Relaxed point defects in K2SnO2 (P212121)

Each is one defect in a periodic cell, named by the atoms that it adds and removes. Nearby atoms may have rearranged, and its site needn't be the most stable one. Unless it was free, the lattice is the bulk crystal's, which may come from another functional.

Sn in place of one O atom (K32O31Sn17, charge +3, atomic moments summing to 0.6 μB), loosely relaxed in r2SCAN:
80
Lattice="0 10.8011 -7.2263 0 -10.8011 -7.2263 -11.1467 0 -7.2263" pbc="T T T"
O -10.523 -2.309 -18.458
Sn -9.804 2.588 -18.219
O -8.104 3.299 -17.245
Sn -9.692 -3.595 -17.042
K -9.656 -0.351 -16.965
K -9.878 4.607 -15.83
Sn -7.27 1.979 -15.744
O -4.155 -1.984 -15.603
O -9.717 -2.328 -15.488
K -6.947 -1.857 -15.409
K -6.943 -5.177 -15.343
O -3.4 2.048 -14.98
O -9.04 1.941 -14.759
O -6.269 3.238 -14.497
Sn -9.83 -7.06 -13.755
Sn -4.327 3.366 -13.673
K -4.25 -0.228 -13.619
K -9.814 10.639 -13.586
K -4.165 -3.615 -13.417
K -9.812 -0.377 -13.444
K -9.705 7.216 -13.426
K -9.704 -3.611 -13.273
O -6.889 -3.448 -13.255
O -6.904 7.351 -13.312
Sn -9.688 3.188 -13.211
K -6.713 -9.133 -12.092
O -4.388 2.077 -12.129
K -1.764 1.676 -12.014
K -7.022 1.72 -11.929
O -9.912 1.76 -11.887
Sn -6.941 8.74 -11.861
Sn -1.349 -2.108 -11.836
Sn -6.91 -2.014 -11.849
K -7.017 -5.512 -11.674
K -1.341 5.245 -11.665
K -6.994 5.265 -11.677
O -4.899 -2.088 -11.314
O -10.553 -1.987 -11.252
O -4.937 8.67 -11.318
O -2.158 -3.337 -10.378
O -7.703 7.519 -10.358
O -7.714 -3.196 -10.338
O -2.158 7.473 -10.328
K -4.183 0.158 -10.008
K -4.436 3.677 -9.973
K -4.039 -7.197 -9.936
K -9.704 0.197 -9.878
O -0.388 3.128 -9.949
K -9.784 3.537 -9.882
Sn -4.161 -3.347 -9.839
Sn -9.737 -3.192 -9.794
Sn -4.185 7.435 -9.828
O -1.406 -7.393 -9.673
O -7.101 3.372 -9.737
O -4.092 -1.96 -8.389
Sn -1.39 -8.801 -8.26
O -9.664 -1.867 -8.293
Sn -6.966 2.054 -8.252
K -1.337 -1.888 -8.203
K -6.908 -1.711 -8.186
Sn -1.106 1.974 -8.224
K -1.384 9.026 -8.213
K -1.474 -5.193 -8.102
K -6.795 -5.047 -8.132
O -3.114 2.432 -7.998
K -1.727 5.617 -8.02
O -8.925 2.181 -7.451
O -6.049 3.324 -6.898
O -0.458 3.348 -6.848
O -0.646 -7.565 -6.695
K -4.031 -0.194 -6.434
Sn -4.044 3.441 -6.35
K -4.129 -3.618 -6.218
O -1.334 7.343 -6.097
O -1.314 -3.474 -6.015
O -4.108 2.014 -4.933
Sn -1.422 -2.063 -4.589
K -1.416 1.723 -4.604
K -1.26 5.236 -4.452
K -4.126 0.117 -2.798

Sn in place of one O atom (K32O31Sn17, charge -1, atomic moments summing to 0.6 μB), loosely relaxed in r2SCAN:
80
Lattice="0 10.8011 -7.2263 0 -10.8011 -7.2263 -11.1467 0 -7.2263" pbc="T T T"
K -10.188 -0.591 -20.484
O -9.965 1.887 -19.125
O -10.641 -2.221 -18.443
K -9.68 0.175 -17.157
K -9.768 3.622 -17.065
Sn -9.754 -3.384 -16.992
O -9.716 -1.975 -15.574
O -4.172 -1.963 -15.6
Sn -6.968 2.052 -15.509
K -6.96 -1.774 -15.449
K -7.065 -5.202 -15.339
O -8.985 2.092 -14.969
O -3.555 2.196 -14.99
O -6.28 3.268 -13.982
K -9.74 -0.183 -13.652
K -4.227 -0.12 -13.664
K -9.769 -3.696 -13.495
K -4.22 -3.665 -13.48
Sn -9.661 3.336 -13.455
Sn -4.249 3.398 -13.466
K -9.759 7.06 -13.418
O -6.973 -3.418 -13.305
O -6.994 7.472 -13.33
Sn -10.079 -7.36 -13.228
K -7.014 -8.906 -11.998
O -9.777 1.918 -12.042
O -4.216 1.989 -12.032
Sn -6.979 -2.053 -11.837
Sn -1.518 -2.134 -11.757
K -6.966 1.789 -11.754
K -6.845 5.296 -11.769
Sn -6.997 8.811 -11.836
K -6.98 -5.569 -11.728
K -1.502 1.722 -11.747
K -1.456 5.244 -11.709
O -10.542 -2.4 -11.361
O -4.96 -2.185 -11.329
O -4.981 8.685 -11.31
O -7.77 7.53 -10.379
O -2.194 7.539 -10.37
O -2.253 -3.403 -10.308
O -7.727 -3.268 -10.329
K -9.99 -0.116 -10.274
K -4.085 0.121 -10.1
K -4.191 -10.597 -10.002
K -9.71 3.731 -10.05
K -4.196 -7.126 -9.867
K -4.03 3.718 -9.915
Sn -9.742 -3.546 -9.821
Sn -4.275 -3.365 -9.763
O -6.811 3.633 -9.8
Sn -4.201 7.455 -9.827
O -7.004 -7.352 -9.722
O -1.376 -7.387 -9.654
O -1.372 3.46 -9.68
O -9.874 -2.179 -8.37
O -4.171 -1.914 -8.387
Sn -6.379 2.229 -8.378
Sn -1.474 -8.765 -8.18
K -1.408 -1.777 -8.242
K -7.148 -1.587 -8.203
Sn -1.291 2.092 -8.217
K -1.424 9.027 -8.221
K -1.52 -5.252 -8.068
K -7.006 -5.199 -8.099
K -1.404 5.593 -8.074
Sn -9.002 1.605 -7.806
O -3.222 2.25 -7.572
O -0.514 3.353 -6.762
O -5.874 3.59 -6.817
O -0.965 -7.493 -6.594
K -4.207 -0.062 -6.446
K -4.231 -3.559 -6.253
O -1.463 -3.412 -6.126
Sn -3.972 3.464 -6.084
O -1.404 7.366 -6.045
O -4.215 1.987 -4.737
Sn -1.38 -2.08 -4.64
K -1.376 1.796 -4.602
K -1.301 5.215 -4.431

Sn in place of one K atom (K31O32Sn17, charge +3), loosely relaxed in r2SCAN:
80
Lattice="0 10.8011 -7.2263 0 -10.8011 -7.2263 -11.1467 0 -7.2263" pbc="T T T"
O -9.775 2.566 -18.721
O -10.455 -2.109 -18.593
K -9.766 0.105 -17.281
Sn -9.698 -3.346 -17.095
Sn -9.709 3.717 -17.037
O -9.683 -1.946 -15.656
O -4.1 -1.985 -15.626
Sn -7.24 2.125 -15.603
K -6.902 -1.771 -15.481
K -6.982 -5.193 -15.363
O -9.34 2.493 -15.298
O -3.443 2.069 -14.935
O -6.338 3.183 -14.138
K -9.788 10.457 -13.657
K -9.695 -3.663 -13.605
K -9.796 -0.296 -13.641
K -4.121 -0.22 -13.571
K -4.132 -3.616 -13.466
Sn -4.281 3.339 -13.526
Sn -9.81 -7.257 -13.381
Sn -9.849 3.411 -13.356
K -9.699 7.067 -13.381
O -6.916 -3.41 -13.335
O -6.9 7.369 -13.309
O -9.733 1.847 -12.133
K -6.971 -9.006 -11.953
O -4.243 2.044 -11.997
Sn -1.335 -2.041 -11.867
Sn -6.891 8.764 -11.869
K -6.801 -5.58 -11.835
Sn -6.937 -2.099 -11.835
K -6.985 1.751 -11.805
K -1.457 1.789 -11.701
K -1.436 5.18 -11.729
K -7.009 5.255 -11.67
O -10.441 -2.511 -11.324
O -4.934 -2.144 -11.317
O -4.871 8.657 -11.338
O -7.627 -3.457 -10.351
O -2.103 -3.242 -10.362
O -7.681 7.549 -10.381
O -2.106 7.416 -10.349
K -9.736 -0.096 -10.129
K -4.182 0.152 -10.005
K -4.057 -7.19 -9.86
Sn -9.582 -3.619 -9.884
O -7.599 -7.19 -9.778
Sn -4.11 -3.356 -9.831
K -9.801 3.494 -9.789
K -4.442 3.655 -9.841
Sn -4.147 7.418 -9.837
O -1.391 -7.447 -9.606
O -7.148 3.361 -9.644
O -0.6 3.459 -9.532
O -9.729 -2.321 -8.404
O -4.117 -1.959 -8.39
K -6.891 -1.807 -8.225
K -1.365 -1.796 -8.212
Sn -7.024 2.022 -8.161
K -1.364 8.958 -8.232
Sn -1.399 -8.817 -8.145
K -6.853 -5.151 -8.08
K -1.395 -5.24 -8.097
Sn -1.249 2.041 -8.075
K -1.486 5.577 -8.013
O -3.269 2.341 -7.844
O -8.945 2.088 -7.292
O -6.12 3.313 -6.818
O -0.642 -7.605 -6.596
O -0.714 3.305 -6.559
K -4.152 -0.161 -6.403
K -4.146 -3.643 -6.255
Sn -4.124 3.418 -6.235
O -1.357 -3.493 -6.091
O -1.313 7.36 -6.07
O -4.192 1.995 -4.814
Sn -1.313 -2.176 -4.596
K -1.404 1.698 -4.504
K -1.375 5.255 -4.408
K -4.139 0.131 -2.788

Sn in place of one K atom (K31O32Sn17, charge +1), loosely relaxed in r2SCAN:
80
Lattice="0 10.8011 -7.2263 0 -10.8011 -7.2263 -11.1467 0 -7.2263" pbc="T T T"
O -9.794 2.203 -18.892
O -10.506 -2.171 -18.525
K -9.723 0.042 -17.203
Sn -9.845 3.538 -17.189
Sn -9.721 -3.413 -17.049
O -9.692 -2.035 -15.589
O -4.137 -1.959 -15.606
Sn -7.092 1.992 -15.515
K -6.931 -1.813 -15.441
O -9.255 2.348 -15.367
K -6.997 -5.207 -15.301
O -3.468 2.128 -14.923
O -6.333 3.195 -14.012
K -9.773 -0.243 -13.602
K -4.225 -0.189 -13.582
K -4.159 -3.638 -13.452
Sn -9.829 3.431 -13.549
Sn -4.298 3.359 -13.471
K -9.721 7.231 -13.495
K -9.805 10.676 -13.531
Sn -9.811 -7.338 -13.371
K -9.715 -3.611 -13.395
O -6.914 -3.445 -13.28
O -6.925 7.339 -13.318
O -9.708 1.99 -12.177
O -4.242 2.018 -11.975
K -6.925 -9.044 -11.923
Sn -1.365 -2.083 -11.861
Sn -6.94 8.726 -11.866
Sn -6.949 -2.042 -11.847
K -6.993 1.739 -11.814
K -1.486 1.708 -11.808
K -7.037 5.21 -11.723
K -1.343 5.26 -11.657
K -7.032 -5.559 -11.642
O -4.936 -2.126 -11.303
O -10.529 -2.012 -11.32
O -4.935 8.647 -11.316
O -2.153 -3.305 -10.38
O -7.768 -3.237 -10.355
O -7.716 7.504 -10.372
O -2.144 7.523 -10.361
K -9.704 0.224 -10.03
K -4.195 0.161 -9.987
K -4.175 -7.182 -9.886
K -4.368 3.677 -9.863
O -6.929 -7.496 -9.767
Sn -4.163 -3.361 -9.82
Sn -9.779 -3.205 -9.763
K -9.79 3.582 -9.844
Sn -4.151 7.44 -9.815
O -0.806 3.204 -9.65
O -7.098 3.401 -9.67
O -1.396 -7.409 -9.63
O -4.1 -1.964 -8.381
O -9.668 -1.774 -8.341
Sn -1.438 -8.784 -8.175
K -7.101 -5.263 -8.157
K -6.924 -1.772 -8.213
K -1.353 -1.846 -8.222
Sn -7.01 2.049 -8.192
K -1.384 9.035 -8.212
K -1.426 -5.242 -8.062
Sn -1.337 1.934 -8.104
K -1.339 5.551 -8.099
O -3.358 2.273 -7.854
O -8.988 2.157 -7.491
O -6.153 3.308 -6.794
O -0.716 3.262 -6.666
O -0.654 -7.579 -6.638
K -4.142 -0.172 -6.413
Sn -4.142 3.404 -6.252
K -4.175 -3.643 -6.243
O -1.321 -3.464 -6.053
O -1.326 7.338 -6.091
O -4.145 1.969 -4.848
Sn -1.397 -2.041 -4.636
K -1.381 1.733 -4.534
K -1.389 5.216 -4.454
K -4.163 0.146 -2.805

Sn in place of one K atom (K31O32Sn17, charge +2, atomic moments summing to 0.8 μB), loosely relaxed in r2SCAN:
80
Lattice="0 10.8011 -7.2263 0 -10.8011 -7.2263 -11.1467 0 -7.2263" pbc="T T T"
O -9.763 2.345 -18.816
O -10.489 -2.141 -18.556
K -9.792 0.073 -17.222
Sn -9.713 -3.381 -17.071
Sn -9.717 3.601 -17.124
O -9.692 -1.996 -15.616
O -4.125 -1.975 -15.618
Sn -7.2 2.019 -15.554
K -6.922 -1.791 -15.467
K -6.988 -5.187 -15.34
O -9.315 2.374 -15.315
O -3.461 2.094 -14.933
O -6.339 3.193 -14.122
K -9.805 -0.265 -13.601
K -4.181 -0.204 -13.578
K -9.809 10.612 -13.555
K -9.711 -3.627 -13.487
K -4.143 -3.628 -13.464
Sn -4.297 3.349 -13.509
Sn -9.852 3.423 -13.462
Sn -9.809 -7.304 -13.371
K -9.714 7.174 -13.45
O -6.919 -3.414 -13.309
O -6.918 7.353 -13.321
O -9.728 1.938 -12.142
K -6.957 -9.045 -11.954
O -4.26 2.035 -11.993
Sn -1.356 -2.064 -11.871
Sn -6.937 -2.041 -11.855
Sn -6.914 8.742 -11.871
K -6.997 1.765 -11.817
K -1.475 1.754 -11.756
K -6.94 -5.544 -11.742
K -7.026 5.238 -11.701
K -1.344 5.22 -11.662
O -10.486 -2.166 -11.328
O -4.932 -2.127 -11.318
O -4.902 8.636 -11.327
O -7.711 -3.293 -10.355
O -2.139 -3.272 -10.378
O -7.702 7.527 -10.38
O -2.107 7.486 -10.344
K -9.716 0.149 -10.047
K -4.185 0.161 -9.998
K -4.154 -7.195 -9.86
K -4.4 3.673 -9.854
O -7.442 -7.41 -9.808
Sn -4.148 -3.355 -9.833
Sn -9.69 -3.303 -9.82
K -9.808 3.569 -9.817
Sn -4.137 7.422 -9.824
O -7.128 3.399 -9.664
O -1.425 -7.412 -9.617
O -0.698 3.249 -9.595
O -4.112 -1.963 -8.388
O -9.689 -1.938 -8.359
Sn -1.425 -8.794 -8.167
K -6.898 -1.765 -8.21
K -1.363 -1.829 -8.215
Sn -7.015 2.052 -8.184
K -1.386 9.018 -8.214
K -7.023 -5.2 -8.131
K -1.416 -5.237 -8.069
Sn -1.301 1.962 -8.074
K -1.373 5.541 -8.077
O -3.327 2.308 -7.837
O -8.972 2.133 -7.418
O -6.15 3.327 -6.802
O -0.647 -7.593 -6.621
O -0.727 3.286 -6.61
K -4.132 -0.153 -6.416
K -4.164 -3.648 -6.252
Sn -4.146 3.415 -6.238
O -1.332 -3.479 -6.057
O -1.318 7.348 -6.09
O -4.191 1.989 -4.818
Sn -1.374 -2.088 -4.619
K -1.402 1.726 -4.516
K -1.398 5.235 -4.439
K -4.151 0.125 -2.805
